Relaxed structures from a DFT study of Ti on Si's site at the 30° Shockley partial in Si (Fd-3m)

They can include metastable forms and reference structures, such as a clean host or a free molecule. Learned potentials proposed many of the starting structures, and made any amorphous part.

The defect in the perfect supercell (Si575Ti, charge -2, net moment 0.7 μB), relaxed in r2SCAN:
576
Lattice="20.0042 -18.8602 0 20.0042 18.8602 0 0 0 15.3993" pbc="T T T"
Si 20.005 -16.504 0.001
Si 22.227 -15.718 0.001
Si 15.559 -13.36 0.002
Si 22.227 -13.36 0
Si 17.781 -12.575 0.001
Si 24.449 -12.574 -0.001
Si 11.114 -10.217 0.001
Si 17.782 -10.218 0
Si 24.452 -10.215 -0.001
Si 13.336 -9.431 0.001
Si 20.004 -9.432 -0.001
Si 13.336 -7.074 0
Si 20.001 -7.075 -0.001
Si 26.641 -7.066 0.018
Si 8.892 -6.286 0.001
Si 15.557 -6.288 -0.001
Si 22.221 -6.288 -0.001
Si 28.852 -6.287 0.008
Si 8.891 -3.929 0
Si 15.558 -3.931 -0.001
Si 22.226 -3.93 -0.001
Si 28.891 -3.927 0
Si 35.56 -3.939 0.001
Si 4.445 -3.143 0.001
Si 11.114 -3.143 0
Si 17.781 -3.147 -0.001
Si 24.448 -3.144 0
Si 31.102 -3.1 0.012
Si 4.446 -0.786 0.001
Si 11.114 -0.786 -0.001
Si 17.782 -0.789 -0.001
Si 24.449 -0.787 0
Si 31.099 -0.756 0.023
Si 37.787 -0.789 0.002
Si 0 -0.002 0.002
Si 6.668 0 0
Si 13.336 0 -0.001
Si 20.004 -0.002 -0.001
Si 26.672 0 0.001
Si 33.337 -0.003 0
Si 6.669 2.357 -0.001
Si 20.005 2.355 -0.001
Si 26.672 2.358 0.001
Si 33.34 2.355 0.002
Si 8.891 3.144 -0.001
Si 15.561 3.138 -0.001
Si 22.227 3.142 0
Si 28.893 3.147 0.002
Si 35.562 3.143 0.002
Si 15.561 5.494 0
Si 22.228 5.5 0.001
Si 28.894 5.503 0.001
Si 11.116 6.293 -0.001
Si 17.783 6.284 0
Si 24.45 6.287 0.001
Si 31.118 6.286 0.001
Si 17.784 8.642 0.001
Si 24.451 8.644 0.001
Si 13.36 9.4 0.022
Si 20.007 9.429 0.002
Si 26.673 9.431 0.002
Si 20.011 11.787 0.002
Si 26.674 11.789 0.001
Si 15.598 12.56 0.027
Si 22.232 12.572 0.002
Si 22.227 14.93 0.001
Si 17.777 15.712 0.003
Si 13.414 11.735 0.096
Si 18.891 -15.719 1.926
Si 18.892 -13.362 1.926
Si 25.563 -13.359 1.924
Si 14.447 -12.574 1.926
Si 21.114 -12.576 1.925
Si 14.447 -10.217 1.926
Si 21.115 -10.219 1.924
Si 27.786 -10.213 1.921
Si 10.003 -9.43 1.926
Si 16.67 -9.432 1.925
Si 23.336 -9.432 1.924
Si 10.004 -7.073 1.925
Si 16.668 -7.074 1.924
Si 23.319 -7.074 1.932
Si 30.006 -7.07 1.913
Si 12.225 -6.287 1.924
Si 18.89 -6.29 1.924
Si 25.534 -6.287 1.936
Si 32.233 -6.289 1.932
Si 5.558 -3.928 1.926
Si 12.225 -3.93 1.924
Si 18.892 -3.933 1.923
Si 25.557 -3.929 1.927
Si 32.226 -3.929 1.916
Si 7.78 -3.143 1.926
Si 14.447 -3.145 1.924
Si 21.114 -3.146 1.924
Si 27.781 -3.143 1.923
Si 34.45 -3.148 1.923
Si 1.113 -0.786 1.927
Si 7.78 -0.786 1.925
Si 14.447 -0.787 1.923
Si 21.115 -0.788 1.924
Si 27.781 -0.783 1.929
Si 34.45 -0.79 1.925
Si 3.335 0 1.926
Si 10.002 -0.001 1.924
Si 16.671 -0.004 1.923
Si 23.338 -0.001 1.924
Si 29.996 0.026 1.94
Si 36.672 -0.004 1.926
Si 3.335 2.358 1.925
Si 10.003 2.356 1.924
Si 16.672 2.352 1.924
Si 23.338 2.357 1.925
Si 29.999 2.375 1.936
Si 36.673 2.354 1.926
Si 5.558 3.144 1.924
Si 12.225 3.142 1.924
Si 18.893 3.141 1.924
Si 25.561 3.144 1.926
Si 32.228 3.144 1.927
Si 12.227 5.499 1.923
Si 18.894 5.498 1.925
Si 25.562 5.501 1.926
Si 32.229 5.501 1.927
Si 7.781 6.289 1.922
Si 14.459 6.262 1.937
Si 21.116 6.286 1.925
Si 27.784 6.289 1.926
Si 14.461 8.609 1.936
Si 21.118 8.644 1.926
Si 27.785 8.646 1.926
Si 10.005 9.433 1.92
Si 16.676 9.426 1.928
Si 23.34 9.43 1.927
Si 16.71 11.786 1.94
Si 23.343 11.788 1.927
Si 18.922 12.571 1.941
Si 25.564 12.575 1.926
Si 18.896 14.929 1.927
Si 21.117 15.716 1.927
Si 22.227 -13.36 3.85
Si 24.45 -12.573 3.849
Si 17.78 -10.219 3.85
Si 24.451 -10.216 3.848
Si 20.002 -9.433 3.85
Si 26.674 -9.429 3.847
Si 13.334 -7.074 3.849
Si 26.669 -7.071 3.848
Si 8.894 -6.286 3.85
Si 15.555 -6.288 3.848
Si 28.896 -6.289 3.842
Si 15.557 -3.931 3.848
Si 28.895 -3.93 3.847
Si 35.561 -3.933 3.849
Si 11.114 -3.144 3.85
Si 17.78 -3.148 3.847
Si 31.119 -3.145 3.845
Si 11.114 -0.787 3.849
Si 17.782 -0.792 3.847
Si 13.337 -0.002 3.849
Si 20.003 -0.003 3.848
Si 6.67 2.358 3.849
Si 13.337 2.355 3.849
Si 20.005 2.355 3.849
Si 8.892 3.145 3.849
Si 22.227 3.142 3.849
Si 8.893 5.503 3.848
Si 22.229 5.5 3.849
Si 11.116 6.288 3.847
Si 11.116 8.647 3.846
Si 13.34 9.429 3.845
Si 26.677 11.79 3.849
Si 15.561 12.569 3.847
Si 20.004 -16.505 3.851
Si 22.227 -15.718 3.85
Si 15.558 -13.362 3.851
Si 17.78 -12.576 3.85
Si 11.114 -10.216 3.851
Si 13.336 -9.431 3.85
Si 19.994 -7.075 3.852
Si 22.213 -6.288 3.854
Si 8.892 -3.929 3.85
Si 22.224 -3.93 3.85
Si 4.447 -3.142 3.852
Si 24.446 -3.143 3.851
Si 4.447 -0.785 3.851
Si 24.447 -0.785 3.851
Si 31.114 -0.785 3.851
Si 37.785 -0.789 3.851
Si -0.001 -0.002 3.851
Si 6.669 0.001 3.85
Si 26.669 0.001 3.852
Si 33.339 -0.003 3.85
Si 26.671 2.359 3.852
Si 33.339 2.355 3.852
Si 15.564 3.13 3.854
Si 35.562 3.14 3.851
Si 28.89 3.155 3.858
Si 15.566 5.483 3.858
Si 28.892 5.509 3.855
Si 17.785 6.282 3.852
Si 24.451 6.287 3.85
Si 31.117 6.287 3.852
Si 17.786 8.641 3.852
Si 24.452 8.645 3.851
Si 20.009 9.428 3.853
Si 26.674 9.433 3.85
Si 13.33 11.792 3.855
Si 20.024 11.786 3.861
Si 22.242 12.573 3.858
Si 22.23 14.931 3.852
Si 17.781 15.713 3.851
Si 18.892 -15.719 5.776
Si 18.893 -13.362 5.775
Si 25.562 -13.359 5.774
Si 14.446 -12.576 5.776
Si 21.115 -12.575 5.774
Si 14.446 -10.218 5.775
Si 21.115 -10.218 5.774
Si 27.785 -10.214 5.773
Si 10.003 -9.429 5.776
Si 16.668 -9.433 5.775
Si 23.338 -9.431 5.773
Si 10.004 -7.072 5.776
Si 16.662 -7.075 5.774
Si 23.334 -7.073 5.773
Si 30.004 -7.07 5.773
Si 12.225 -6.287 5.775
Si 18.881 -6.29 5.774
Si 25.559 -6.288 5.773
Si 32.231 -6.289 5.774
Si 5.56 -3.928 5.776
Si 12.225 -3.93 5.774
Si 18.89 -3.932 5.774
Si 25.56 -3.93 5.774
Si 32.225 -3.93 5.776
Si 7.782 -3.142 5.775
Si 14.447 -3.146 5.774
Si 21.111 -3.145 5.773
Si 27.785 -3.146 5.774
Si 34.45 -3.148 5.776
Si 1.112 -0.787 5.776
Si 7.781 -0.785 5.775
Si 14.448 -0.789 5.774
Si 21.113 -0.787 5.774
Si 27.782 -0.787 5.775
Si 34.449 -0.79 5.777
Si 3.334 0 5.776
Si 10.003 0.001 5.774
Si 16.673 -0.012 5.773
Si 23.335 0.001 5.774
Si 30.005 0 5.776
Si 36.673 -0.004 5.777
Si 16.676 2.341 5.773
Si 3.335 2.357 5.775
Si 10.003 2.358 5.774
Si 23.337 2.358 5.775
Si 30.004 2.359 5.776
Si 36.673 2.354 5.776
Si 5.557 3.144 5.774
Si 12.226 3.143 5.773
Si 18.895 3.138 5.774
Si 25.559 3.146 5.775
Si 32.228 3.142 5.776
Si 12.226 5.501 5.773
Si 18.898 5.496 5.775
Si 25.561 5.503 5.776
Si 32.228 5.499 5.776
Si 7.781 6.288 5.773
Si 14.45 6.284 5.774
Si 21.119 6.284 5.775
Si 27.78 6.296 5.776
Si 14.447 8.644 5.774
Si 21.121 8.641 5.776
Si 27.783 8.651 5.777
Si 10.005 9.432 5.773
Si 16.672 9.429 5.775
Si 23.343 9.43 5.776
Si 16.67 11.787 5.776
Si 23.356 11.787 5.777
Si 18.896 12.571 5.776
Si 25.573 12.575 5.777
Si 18.893 14.929 5.777
Si 21.116 15.715 5.777
Si 20.004 -16.505 7.701
Si 22.227 -15.718 7.7
Si 15.558 -13.362 7.701
Si 22.227 -13.361 7.699
Si 17.78 -12.576 7.7
Si 24.45 -12.574 7.699
Si 11.114 -10.216 7.701
Si 17.78 -10.219 7.699
Si 24.45 -10.216 7.698
Si 13.336 -9.431 7.7
Si 20.002 -9.433 7.698
Si 26.673 -9.429 7.699
Si 13.334 -7.074 7.7
Si 19.994 -7.075 7.695
Si 26.669 -7.071 7.698
Si 8.895 -6.286 7.702
Si 15.556 -6.288 7.7
Si 22.212 -6.288 7.692
Si 28.896 -6.29 7.704
Si 8.892 -3.929 7.7
Si 15.557 -3.931 7.699
Si 22.223 -3.93 7.697
Si 28.895 -3.931 7.702
Si 35.561 -3.933 7.703
Si 4.447 -3.143 7.701
Si 11.114 -3.144 7.7
Si 17.781 -3.148 7.7
Si 24.446 -3.143 7.697
Si 31.119 -3.146 7.707
Si 4.447 -0.785 7.7
Si 11.114 -0.787 7.699
Si 17.782 -0.792 7.7
Si 24.447 -0.786 7.697
Si 31.114 -0.786 7.702
Si 37.785 -0.789 7.702
Si -0.001 -0.002 7.701
Si 6.669 0.001 7.7
Si 13.337 -0.002 7.698
Si 20.004 -0.003 7.699
Si 26.669 0.001 7.698
Si 33.339 -0.003 7.702
Si 6.669 2.358 7.699
Si 13.337 2.355 7.698
Si 20.005 2.355 7.7
Si 26.671 2.359 7.699
Si 33.339 2.354 7.702
Si 8.892 3.144 7.699
Si 15.564 3.129 7.692
Si 22.227 3.142 7.7
Si 35.562 3.14 7.701
Si 28.89 3.154 7.695
Si 8.893 5.502 7.699
Si 15.567 5.482 7.689
Si 22.229 5.5 7.701
Si 28.892 5.509 7.698
Si 11.116 6.288 7.699
Si 17.785 6.282 7.697
Si 24.451 6.287 7.702
Si 31.117 6.287 7.701
Si 11.115 8.646 7.7
Si 17.785 8.641 7.699
Si 24.452 8.644 7.702
Si 13.34 9.429 7.703
Si 20.009 9.428 7.698
Si 26.674 9.433 7.703
Si 13.33 11.791 7.694
Si 20.023 11.786 7.692
Si 26.678 11.79 7.703
Si 15.56 12.569 7.705
Si 22.241 12.573 7.696
Si 22.23 14.931 7.701
Si 17.78 15.713 7.702
Si 18.891 -15.72 9.626
Si 18.892 -13.362 9.625
Si 25.563 -13.359 9.624
Si 14.447 -12.574 9.625
Si 21.114 -12.576 9.624
Si 14.447 -10.217 9.625
Si 21.114 -10.219 9.623
Si 27.786 -10.214 9.625
Si 10.003 -9.43 9.626
Si 16.67 -9.432 9.624
Si 23.336 -9.432 9.623
Si 10.004 -7.073 9.627
Si 16.668 -7.074 9.624
Si 23.318 -7.074 9.614
Si 30.004 -7.071 9.633
Si 12.225 -6.287 9.626
Si 18.89 -6.29 9.624
Si 25.532 -6.287 9.609
Si 32.231 -6.291 9.617
Si 5.557 -3.928 9.626
Si 12.225 -3.93 9.625
Si 18.892 -3.933 9.624
Si 25.556 -3.929 9.62
Si 32.225 -3.931 9.636
Si 7.78 -3.143 9.625
Si 14.447 -3.145 9.624
Si 21.114 -3.146 9.623
Si 27.78 -3.143 9.626
Si 34.449 -3.149 9.63
Si 1.113 -0.787 9.626
Si 7.78 -0.786 9.625
Si 14.447 -0.787 9.624
Si 21.115 -0.788 9.624
Si 27.78 -0.784 9.621
Si 34.449 -0.791 9.628
Si 3.335 0 9.625
Si 10.002 -0.001 9.624
Si 16.671 -0.004 9.623
Si 23.338 -0.001 9.624
Si 29.996 0.023 9.613
Si 36.672 -0.004 9.627
Si 3.335 2.357 9.625
Si 10.003 2.356 9.623
Si 16.672 2.352 9.623
Si 23.338 2.356 9.625
Si 30 2.374 9.618
Si 36.673 2.354 9.626
Si 5.557 3.144 9.624
Si 12.225 3.142 9.623
Si 18.893 3.141 9.624
Si 25.561 3.144 9.625
Si 32.228 3.143 9.626
Si 12.227 5.498 9.623
Si 18.894 5.498 9.624
Si 25.562 5.501 9.626
Si 32.229 5.5 9.626
Si 7.781 6.288 9.624
Si 14.459 6.26 9.61
Si 21.117 6.286 9.625
Si 27.784 6.289 9.626
Si 14.461 8.607 9.611
Si 21.118 8.643 9.625
Si 27.785 8.646 9.627
Si 10.005 9.432 9.627
Si 16.675 9.426 9.622
Si 23.34 9.43 9.626
Si 16.707 11.786 9.614
Si 23.343 11.788 9.626
Si 18.919 12.57 9.613
Si 25.564 12.575 9.626
Si 18.895 14.929 9.626
Si 21.117 15.716 9.626
Si 22.226 -15.718 11.549
Si 22.227 -13.361 11.549
Si 17.781 -12.575 11.55
Si 24.448 -12.574 11.548
Si 17.781 -10.218 11.549
Si 24.451 -10.216 11.548
Si 20.004 -9.432 11.549
Si 26.672 -9.427 11.549
Si 20.001 -7.075 11.549
Si 26.637 -7.067 11.527
Si 15.558 -6.288 11.549
Si 22.222 -6.288 11.547
Si 28.848 -6.288 11.537
Si 15.558 -3.931 11.549
Si 22.225 -3.931 11.548
Si 28.89 -3.928 11.549
Si 11.114 -3.143 11.549
Si 17.781 -3.147 11.548
Si 24.448 -3.145 11.548
Si 31.102 -3.105 11.541
Si 11.114 -0.786 11.549
Si 17.782 -0.79 11.548
Si 24.449 -0.787 11.549
Si 31.1 -0.76 11.531
Si 6.668 0 11.549
Si 13.336 0 11.549
Si 20.004 -0.002 11.549
Si 26.672 0 11.549
Si 6.668 2.357 11.549
Si 13.337 2.357 11.549
Si 20.005 2.355 11.549
Si 26.672 2.358 11.55
Si 8.891 3.143 11.548
Si 15.561 3.138 11.548
Si 22.227 3.142 11.549
Si 8.893 5.5 11.549
Si 15.561 5.494 11.548
Si 11.116 6.291 11.547
Si 17.783 6.284 11.549
Si 11.121 8.649 11.549
Si 17.784 8.642 11.549
Si 13.36 9.397 11.524
Si 20.006 9.429 11.55
Si 13.41 11.732 11.454
Si 15.594 12.559 11.528
Si 20.004 -16.505 11.55
Si 15.559 -13.361 11.55
Si 11.114 -10.217 11.551
Si 13.336 -9.431 11.55
Si 13.336 -7.074 11.55
Si 8.892 -6.286 11.551
Si 8.891 -3.929 11.55
Si 35.559 -3.94 11.553
Si 4.445 -3.143 11.551
Si 4.446 -0.786 11.55
Si 37.786 -0.789 11.552
Si -0.001 -0.003 11.55
Si 33.336 -0.004 11.553
Si 33.34 2.354 11.551
Si 28.893 3.147 11.55
Si 35.562 3.142 11.551
Si 22.228 5.5 11.55
Si 28.894 5.503 11.551
Si 24.45 6.287 11.551
Si 31.118 6.286 11.551
Si 24.451 8.644 11.551
Si 26.673 9.432 11.551
Si 20.011 11.787 11.55
Si 26.674 11.789 11.551
Si 22.232 12.572 11.551
Si 22.227 14.93 11.552
Si 17.776 15.711 11.551
Si 18.898 -15.712 13.475
Si 18.896 -13.356 13.475
Si 25.554 -13.37 13.473
Si 14.447 -12.575 13.475
Si 21.118 -12.572 13.474
Si 14.448 -10.218 13.475
Si 21.118 -10.216 13.473
Si 27.779 -10.236 13.472
Si 10.003 -9.43 13.476
Si 16.67 -9.432 13.474
Si 23.339 -9.429 13.473
Si 10.003 -7.073 13.475
Si 16.668 -7.075 13.474
Si 23.334 -7.072 13.473
Si 29.87 -7.11 13.47
Si 12.225 -6.287 13.475
Si 18.89 -6.289 13.473
Si 25.555 -6.287 13.473
Ti 32.223 -6.283 13.475
Si 5.557 -3.929 13.476
Si 12.225 -3.93 13.474
Si 18.892 -3.932 13.473
Si 25.559 -3.929 13.473
Si 32.218 -3.788 13.478
Si 7.78 -3.143 13.475
Si 14.447 -3.145 13.474
Si 21.114 -3.145 13.473
Si 27.781 -3.143 13.474
Si 34.461 -3.128 13.477
Si 1.109 -0.79 13.476
Si 7.78 -0.785 13.474
Si 14.447 -0.787 13.473
Si 21.116 -0.788 13.473
Si 27.782 -0.785 13.475
Si 34.469 -0.777 13.476
Si 3.331 -0.004 13.475
Si 10.002 0.001 13.474
Si 16.671 -0.004 13.473
Si 23.338 -0.001 13.474
Si 30.003 0.004 13.476
Si 36.683 0.013 13.476
Si 3.331 2.352 13.475
Si 10.003 2.358 13.473
Si 16.672 2.352 13.473
Si 23.338 2.357 13.475
Si 30.004 2.36 13.476
Si 36.681 2.366 13.476
Si 5.552 3.136 13.474
Si 12.226 3.146 13.473
Si 18.893 3.141 13.474
Si 25.561 3.143 13.475
Si 32.228 3.141 13.476
Si 12.227 5.503 13.473
Si 18.893 5.499 13.474
Si 25.561 5.501 13.475
Si 32.229 5.499 13.476
Si 7.769 6.273 13.473
Si 14.452 6.284 13.473
Si 21.116 6.286 13.475
Si 27.783 6.289 13.476
Si 14.452 8.638 13.473
Si 21.117 8.644 13.475
Si 27.784 8.646 13.476
Si 9.988 9.415 13.472
Si 16.673 9.427 13.475
Si 23.34 9.43 13.476
Si 16.677 11.784 13.476
Si 23.343 11.788 13.476
Si 18.896 12.568 13.476
Si 25.564 12.574 13.476
Si 18.89 14.926 13.476
Si 21.112 15.713 13.476
Si 26.673 -9.427 15.396
Si 13.336 2.357 15.398
Si 8.893 5.501 15.397
Si 11.121 8.651 15.396
